Relaxed surfaces of SrCo2Ga3Al6 (P6/mmm)

Miller indices refer to the conventional cell with roughly a = 7.9 Å, c = 3.9 Å. A slab's termination, or an adsorbate's site, needn't be the most stable one. Unless it was free, the lattice is the bulk crystal's, which may come from another functional.

A (10-10) slab (12 Al, 4 Co, 6 Ga and 2 Sr atoms), relaxed in r2SCAN with the first 10 atoms held:
24
Lattice="3.8714 0 0 0 7.869 0 0 0 27.5688" pbc="T T F"
Al 1.936 2.53 11.593
Al 1.936 5.339 11.593
Sr 0 0 13.054
Ga 0 3.934 13.054
Al 1.936 2.53 14.515
Al 1.936 5.339 14.515
Co 0 3.934 15.326
Al 1.936 0 15.975
Ga 0 1.967 16.461
Ga 0 5.902 16.461
Al 1.936 1.33 7.856
Al 1.936 6.539 7.856
Co 0 0 8.524
Al 1.936 3.934 9.079
Ga 0 2.003 9.602
Ga 0 5.866 9.602
Al 1.936 0 10.247
Co 0 3.934 10.799
Al 1.936 3.934 16.895
Co 0 0 17.578
Al 1.936 1.36 18.44
Al 1.936 6.509 18.44
Sr 0 3.934 19.538
Ga 0 0 20.046

A (10-10) slab (24 Al, 8 Co, 12 Ga and 4 Sr atoms), relaxed in r2SCAN:
48
Lattice="3.8714 0 0 0 15.738 0 0 0 29.0295" pbc="T T F"
Ga 0 3.215 7.562
Sr 0 0.011 8.16
Al 1.936 13.15 9.18
Al 1.936 2.558 9.266
Al 1.936 5.287 9.291
Al 1.936 10.483 9.297
Co 0 3.965 9.893
Co 0 11.841 9.935
Al 1.936 7.892 10.497
Al 1.936 0.044 10.74
Ga 0 5.961 11.048
Ga 0 9.828 11.019
Ga 0 13.775 11.126
Ga 0 2.085 11.216
Al 1.936 11.854 11.643
Al 1.936 3.981 11.662
Co 0 0.036 12.244
Co 0 7.901 12.236
Al 1.936 6.516 13.012
Al 1.936 9.299 12.993
Al 1.936 1.466 13.096
Al 1.936 14.342 13.077
Ga 0 0.011 14.515
Sr 0 4.057 14.515
Ga 0 7.904 14.515
Sr 0 11.777 14.515
Al 1.936 1.466 15.934
Al 1.936 6.516 16.018
Al 1.936 9.299 16.037
Al 1.936 14.342 15.952
Co 0 0.036 16.786
Co 0 7.901 16.793
Al 1.936 3.981 17.367
Al 1.936 11.854 17.387
Ga 0 2.085 17.814
Ga 0 13.775 17.903
Ga 0 5.961 17.982
Ga 0 9.828 18.01
Al 1.936 0.044 18.29
Al 1.936 7.892 18.532
Co 0 3.965 19.137
Co 0 11.841 19.095
Al 1.936 5.287 19.738
Al 1.936 10.483 19.733
Al 1.936 2.558 19.763
Al 1.936 13.15 19.849
Sr 0 0.011 20.87
Ga 0 3.215 21.467

A (20-21) slab (24 Al, 8 Co, 12 Ga and 4 Sr atoms), relaxed in r2SCAN:
48
Lattice="7.869 0 0 3.9345 10.3146 0 0 0 24.9015" pbc="T T F"
Co 7.869 3.01 7.906
Al 7.869 0.619 8.023
Ga 2.113 2.238 8.257
Ga 5.756 2.238 8.257
Al 6.527 4.896 8.447
Al 9.211 4.896 8.447
Ga 7.869 7.592 8.558
Sr 3.934 7.38 8.751
Al 6.454 9.887 8.837
Al 9.284 9.887 8.837
Co 3.934 1.501 9.44
Al 3.934 4.023 9.422
Al 7.869 3.261 10.228
Co 7.869 5.974 10.31
Al 6.477 7.915 10.998
Al 9.261 7.915 10.998
Ga 1.976 5.145 11.103
Ga 5.893 5.145 11.103
Ga 3.934 0.039 11.21
Al 2.53 2.419 11.268
Al 5.339 2.419 11.268
Sr 3.934 10.233 11.381
Co 3.934 4.403 12.006
Al 3.934 6.911 12.115
Al 7.869 6.309 12.787
Co 7.869 8.818 12.896
Sr 7.869 2.988 13.521
Al 2.53 0.487 13.634
Al 5.339 0.487 13.634
Ga 3.934 2.867 13.692
Ga 5.91 8.076 13.798
Ga 9.828 8.076 13.798
Al 2.543 5.306 13.904
Al 5.326 5.306 13.904
Co 3.934 7.247 14.592
Al 3.934 9.96 14.673
Co 3.934 1.405 15.461
Al 7.869 9.198 15.48
Al 2.52 3.333 16.064
Al 5.349 3.333 16.064
Sr 7.869 5.841 16.151
Ga 3.934 5.629 16.343
Al 5.277 8.325 16.454
Al 10.461 8.325 16.454
Ga 2.113 0.668 16.645
Ga 5.756 0.668 16.645
Al 7.869 2.287 16.879
Co 3.934 10.211 16.995

A (11-20) slab (18 Al, 6 Co, 9 Ga and 3 Sr atoms), relaxed in r2SCAN:
36
Lattice="3.8714 0 0 0 13.6295 0 0 0 27.2035" pbc="T T F"
Ga 0 4.05 7.937
Al 1.936 1.45 8.381
Al 1.936 12.145 8.404
Co 0 2.261 9.595
Co 0 11.31 9.639
Ga 0 13.591 9.559
Al 1.936 9.788 9.68
Al 1.936 3.848 9.755
Sr 0 6.803 9.842
Al 1.936 1.381 11.098
Al 1.936 12.144 11.124
Ga 0 3.282 11.648
Ga 0 10.22 11.639
Al 1.936 5.279 12.218
Al 1.936 8.239 12.21
Al 1.936 2.85 13.602
Co 0 4.479 13.602
Ga 0 6.756 13.602
Co 0 9.031 13.602
Al 1.936 10.672 13.602
Sr 0 13.564 13.602
Al 1.936 5.279 14.985
Al 1.936 8.239 14.994
Ga 0 3.282 15.555
Ga 0 10.22 15.564
Al 1.936 1.381 16.105
Al 1.936 12.144 16.08
Al 1.936 3.848 17.448
Sr 0 6.803 17.361
Al 1.936 9.788 17.523
Co 0 2.261 17.609
Co 0 11.31 17.565
Ga 0 13.591 17.644
Al 1.936 1.45 18.823
Al 1.936 12.145 18.8
Ga 0 4.05 19.267

A (10-11) slab (48 Al, 16 Co, 24 Ga and 8 Sr atoms), relaxed in r2SCAN:
96
Lattice="7.869 0 0 0 15.6753 0 0 0 28.8645" pbc="T T F"
Ga 3.934 0.319 7.843
Sr 0 0.115 7.94
Al 0 3.633 8.319
Al 3.934 11.548 8.446
Al 2.505 2.403 8.76
Al 5.364 2.403 8.76
Co 3.934 13.906 8.873
Co 0 5.91 9.014
Al 1.509 10.255 8.986
Al 6.36 10.255 8.986
Ga 2.105 5.069 9.146
Ga 5.764 5.069 9.146
Ga 1.848 12.959 9.103
Ga 6.021 12.959 9.103
Co 0 11.838 9.948
Co 3.934 3.96 9.995
Al 1.395 7.628 9.959
Al 6.474 7.628 9.959
Al 2.534 15.446 10.153
Al 5.335 15.446 10.153
Al 3.934 6.286 10.771
Al 0 14.141 10.831
Ga 3.934 1.981 11.109
Ga 0 9.826 11.146
Sr 3.934 9.522 11.208
Al 3.934 13.235 11.232
Sr 0 1.882 11.264
Al 0 5.423 11.293
Al 2.513 4.195 12.027
Al 5.356 4.195 12.027
Al 1.435 12.005 11.976
Al 6.434 12.005 11.976
Co 3.934 0.002 12.247
Co 0 7.811 12.182
Ga 2.004 6.841 12.645
Ga 5.865 6.841 12.645
Ga 2.001 14.597 12.74
Ga 5.868 14.597 12.74
Co 3.934 5.827 13.328
Co 0 13.65 13.291
Al 2.527 1.622 13.509
Al 5.342 1.622 13.509
Al 1.406 9.441 13.507
Al 6.463 9.441 13.507
Al 0 0.323 14.194
Al 3.934 8.172 14.259
Ga 0 11.65 14.414
Sr 3.934 11.652 14.406
Sr 0 3.834 14.458
Ga 3.934 3.836 14.451
Al 0 7.315 14.606
Al 3.934 15.164 14.67
Al 2.528 6.045 15.358
Al 5.341 6.045 15.358
Al 1.407 13.865 15.356
Al 6.462 13.865 15.356
Co 0 9.66 15.536
Co 3.934 1.836 15.574
Ga 1.934 0.89 16.124
Ga 5.935 0.89 16.124
Ga 1.93 8.645 16.22
Ga 5.939 8.645 16.22
Co 0 15.484 16.618
Co 3.934 7.676 16.683
Al 1.421 11.292 16.837
Al 6.448 11.292 16.837
Al 2.5 3.481 16.888
Al 5.369 3.481 16.888
Al 0 2.251 17.633
Al 3.934 10.063 17.572
Sr 3.934 13.605 17.6
Ga 3.934 5.661 17.719
Sr 0 5.964 17.656
Ga 0 13.506 17.755
Al 3.934 1.346 18.034
Al 0 9.201 18.094
Al 1.4 0.041 18.711
Al 6.469 0.041 18.711
Co 3.934 3.649 18.917
Al 2.539 7.859 18.906
Al 5.33 7.859 18.906
Co 0 11.527 18.87
Ga 1.829 10.417 19.719
Ga 6.04 10.417 19.719
Ga 2.086 2.527 19.762
Ga 5.783 2.527 19.762
Al 2.426 5.231 19.879
Al 5.443 5.231 19.879
Co 3.934 9.576 19.85
Co 0 1.581 19.991
Al 1.43 13.083 20.105
Al 6.439 13.083 20.105
Al 0 3.939 20.418
Al 3.934 11.854 20.545
Sr 3.934 15.372 20.924
Ga 0 15.168 21.022

A (11-21) slab (24 Al, 8 Co, 12 Ga and 4 Sr atoms), relaxed in r2SCAN with the first 18 atoms held:
48
Lattice="8.7698 0 0 -1.8214 8.5785 0 0 0 25.453" pbc="T T F"
Al 4.834 3.647 11.445
Al 2.564 5.486 11.445
Sr 1.709 2.11 11.839
Co 6.948 4.969 11.839
Ga 5.183 6.399 11.839
Co 3.418 7.829 11.839
Al 7.354 0.573 12.234
Al -0.967 7.313 12.234
Al 4.834 1.326 13.219
Ga 6.948 3.165 13.219
Al 0.293 5.004 13.219
Ga 1.653 7.454 13.219
Al 6.543 5.757 14.204
Al 4.273 7.596 14.204
Co 6.948 1.36 14.599
Sr 3.418 4.22 14.599
Co -0.112 7.079 14.599
Ga 6.892 8.509 14.599
Al 5.592 0.879 7.846
Ga 7.217 3.079 7.778
Al -0.302 5.653 7.846
Ga 1.512 7.699 7.778
Al 3.129 1.638 8.662
Al 0.952 3.401 8.662
Ga 3.538 4.368 8.864
Sr 6.938 8.565 9.009
Co 5.259 2.873 9.114
Co 1.718 5.742 9.114
Al 6.119 5.164 9.364
Al 3.781 7.058 9.364
Ga 5.156 1.091 10.522
Al 7.349 2.881 10.492
Ga -0.004 5.271 10.522
Al 1.292 7.787 10.492
Al 2.582 0.879 14.972
Al 0.324 2.708 14.972
Ga 5.294 0.836 16.137
Al 6.521 3.402 16.068
Ga -0.281 5.353 16.137
Al 1.973 7.085 16.068
Al 7.884 1.167 16.968
Al -0.495 7.954 16.968
Co 3.321 0.61 17.198
Co -0.093 3.376 17.198
Sr 5.142 6.348 17.251
Al 4.144 2.823 17.535
Al 1.9 4.639 17.535
Ga 1.599 1.975 17.82

A (30-31) slab (36 Al, 12 Co, 18 Ga and 6 Sr atoms), relaxed in r2SCAN with the first 28 atoms held:
72
Lattice="7.869 0 0 3.9345 13.4658 0 0 0 27.1553" pbc="T T F"
Co 3.934 2.189 11.618
Ga 3.934 6.678 11.618
Sr 7.869 6.678 11.618
Co 3.934 11.167 11.618
Al 2.53 4.269 11.899
Al 5.339 4.269 11.899
Al 7.869 13.165 12.038
Ga 1.967 1.615 12.598
Ga 5.902 1.615 12.598
Al 7.869 3.53 13.159
Al 5.339 12.426 13.297
Al 10.399 12.426 13.297
Co 7.869 1.04 13.578
Co 3.934 5.528 13.578
Ga 3.934 10.017 13.578
Sr 7.869 10.017 13.578
Al 2.53 7.608 13.858
Al 5.339 7.608 13.858
Al 3.934 3.038 13.997
Ga 1.967 4.954 14.557
Ga 5.902 4.954 14.557
Al 7.869 6.869 15.118
Al 1.404 2.299 15.257
Al 6.465 2.299 15.257
Co 7.869 4.379 15.537
Co 3.934 8.867 15.537
Ga 3.934 13.356 15.537
Sr 7.869 13.356 15.537
Ga 3.934 0.12 7.598
Co 7.87 8.935 7.938
Sr 3.934 13.167 7.991
Al 6.53 10.882 8.088
Al 9.209 10.884 8.089
Al 7.872 6.576 8.277
Ga 5.768 8.25 8.379
Ga 9.972 8.251 8.377
Al 3.934 10.195 9.187
Al 2.533 5.743 9.383
Al 5.336 5.743 9.384
Ga 3.934 3.411 9.531
Co 3.935 7.774 9.652
Co 7.869 12.339 9.66
Sr 7.87 3.35 9.765
Al 2.562 0.954 9.908
Al 5.307 0.956 9.908
Al 7.87 9.708 10.166
Ga 5.934 11.689 10.663
Ga 9.804 11.689 10.663
Al 7.87 0.182 11.224
Al 5.339 9.058 11.302
Al 10.398 9.057 11.301
Al 5.338 10.946 15.87
Al 10.4 10.946 15.87
Al 3.934 6.39 16.027
Ga 5.888 8.313 16.551
Ga 9.85 8.313 16.551
Al 7.869 10.328 16.99
Al 6.519 5.711 17.217
Al 9.219 5.712 17.218
Sr 3.933 3.253 17.43
Co 7.869 7.708 17.492
Co 3.934 12.231 17.49
Ga 7.872 3.087 17.57
Al 1.411 0.771 17.789
Al 6.46 0.771 17.788
Al 3.934 9.696 17.997
Ga 5.749 11.678 18.766
Ga 9.988 11.679 18.766
Al 7.867 13.357 18.843
Al 6.517 9.066 19.018
Al 9.222 9.068 19.018
Co 7.869 11.015 19.26

A (0001) slab (18 Al, 6 Co, 9 Ga and 3 Sr atoms), relaxed in r2SCAN with the first 12 atoms held:
36
Lattice="7.869 0 0 -3.9345 6.8148 0 0 0 25.0784" pbc="T T F"
Al 2.53 1.461 11.571
Al 5.339 1.461 11.571
Al 0 2.921 11.571
Al 3.934 3.893 11.571
Al -1.404 5.354 11.571
Al 1.404 5.354 11.571
Sr 0 0 13.507
Ga 3.934 0 13.507
Co 3.934 2.272 13.507
Ga -1.967 3.407 13.507
Ga 1.967 3.407 13.507
Co 0 4.543 13.507
Al 2.513 1.451 7.719
Al 5.356 1.451 7.719
Al 0 2.901 7.719
Al 3.934 3.914 7.719
Al -1.422 5.364 7.719
Al 1.422 5.364 7.719
Sr 0 0 9.552
Ga 3.934 0 9.637
Ga -1.967 3.407 9.637
Ga 1.967 3.407 9.637
Co 3.934 2.272 9.681
Co 0 4.543 9.681
Al 2.526 1.458 15.449
Al 5.343 1.458 15.449
Al 0 2.917 15.449
Al 3.934 3.898 15.449
Al -1.408 5.356 15.449
Al 1.408 5.356 15.449
Co 3.934 2.272 17.222
Co 0 4.543 17.222
Sr 0 0 17.329
Ga 3.934 0 17.514
Ga -1.967 3.407 17.514
Ga 1.967 3.407 17.514

A (21-30) slab (24 Al, 8 Co, 12 Ga and 4 Sr atoms), relaxed in r2SCAN with the first 21 atoms held:
48
Lattice="3.8714 0 0 0 20.8194 0 0 0 27.3582" pbc="T T F"
Ga 0 4.461 11.564
Sr 0 14.871 11.564
Al 1.936 6.479 11.748
Al 1.936 20.394 11.931
Al 1.936 12.002 12.116
Co 0 10.41 12.422
Ga 0 8.179 12.851
Ga 0 18.589 12.851
Co 0 5.948 13.281
Al 1.936 4.356 13.587
Al 1.936 16.784 13.772
Al 1.936 9.879 13.955
Sr 0 1.487 14.139
Ga 0 11.897 14.139
Al 1.936 13.915 14.324
Al 1.936 7.01 14.507
Al 1.936 19.438 14.691
Co 0 17.845 14.998
Ga 0 5.205 15.427
Ga 0 15.615 15.427
Co 0 13.384 15.856
Ga 0 4.489 7.824
Al 1.936 1.931 8.759
Sr 0 7.503 9.29
Ga 0 17.284 9.319
Al 1.936 19.937 9.281
Al 1.936 4.577 9.612
Co 0 3.017 9.766
Ga 0 11.333 10.162
Ga 0 0.767 10.289
Co 0 19.309 10.639
Al 1.936 17.78 11.046
Al 1.936 9.447 11.162
Al 1.936 2.456 11.429
Al 1.936 11.864 16.141
Al 1.936 3.398 16.301
Sr 0 8.868 16.414
Al 1.936 17.275 16.605
Al 1.936 0.601 16.808
Ga 0 19.285 16.755
Al 1.936 14.445 16.947
Al 1.936 6.005 17.278
Co 0 4.513 17.598
Ga 0 2.285 18.114
Co 0 0.025 18.417
Al 1.936 19.368 18.608
Al 1.936 3.925 18.97
Al 1.936 1.047 19.504

A (21-31) slab (30 Al, 10 Co, 15 Ga and 5 Sr atoms), relaxed in r2SCAN with the first 24 atoms held:
60
Lattice="8.7698 0 0 -0.1124 11.039 0 0 0 26.0201" pbc="T T F"
Sr 0 0 11.274
Ga -0.056 5.519 11.274
Al 7.354 3.147 11.887
Co 3.418 8.27 11.989
Al 5.533 9.649 12.041
Al 2.564 5.903 12.193
Ga 5.239 1.366 12.346
Ga 5.183 6.886 12.346
Al 7.803 7.869 12.5
Al 4.834 4.122 12.652
Co 6.948 5.502 12.704
Al 3.012 10.625 12.806
Sr 1.709 2.733 13.419
Ga 1.653 8.252 13.419
Al 0.293 5.88 14.031
Co 5.127 11.003 14.133
Al 7.354 1.343 14.185
Al 4.273 8.635 14.337
Ga 6.948 4.099 14.491
Ga 6.892 9.619 14.491
Al 0.742 10.602 14.645
Al 6.543 6.855 14.797
Co 8.657 8.234 14.848
Al 4.834 2.319 14.95
Ga 1.827 1.365 7.603
Co 0.108 2.828 7.899
Al 2.085 4.099 7.893
Al 8.086 0.592 8.111
Ga 1.256 7.221 8.155
Al 4.246 2.392 8.279
Al 1.378 9.784 8.367
Co 3.514 0.145 8.54
Al 8.373 5.087 8.508
Ga 6.873 2.861 8.905
Sr 6.906 8.307 9.14
Al 5.662 0.429 9.642
Co 1.713 5.616 9.819
Al 3.776 6.842 9.916
Ga 3.546 9.531 10.049
Al 0.835 3.119 10.113
Ga 3.43 4.125 10.227
Al 6.069 5.149 10.298
Al 3.105 1.345 10.539
Co 5.265 2.798 10.567
Al 1.314 7.928 10.726
Ga 3.412 0.024 15.456
Sr 3.342 5.494 15.547
Co 6.925 2.739 16.291
Al 0.25 4.075 16.334
Al 1.983 8.701 16.265
Al 6.131 0.466 16.58
Ga 8.667 6.733 16.718
Al 2.451 2.381 16.812
Al 8.353 9.716 16.929
Co 1.605 11.036 16.938
Ga 8.685 1.413 16.964
Al 6.534 5.037 17.052
Sr 5.297 8.411 17.454
Ga 4.954 2.898 17.601
Al 3.732 0.427 18.069
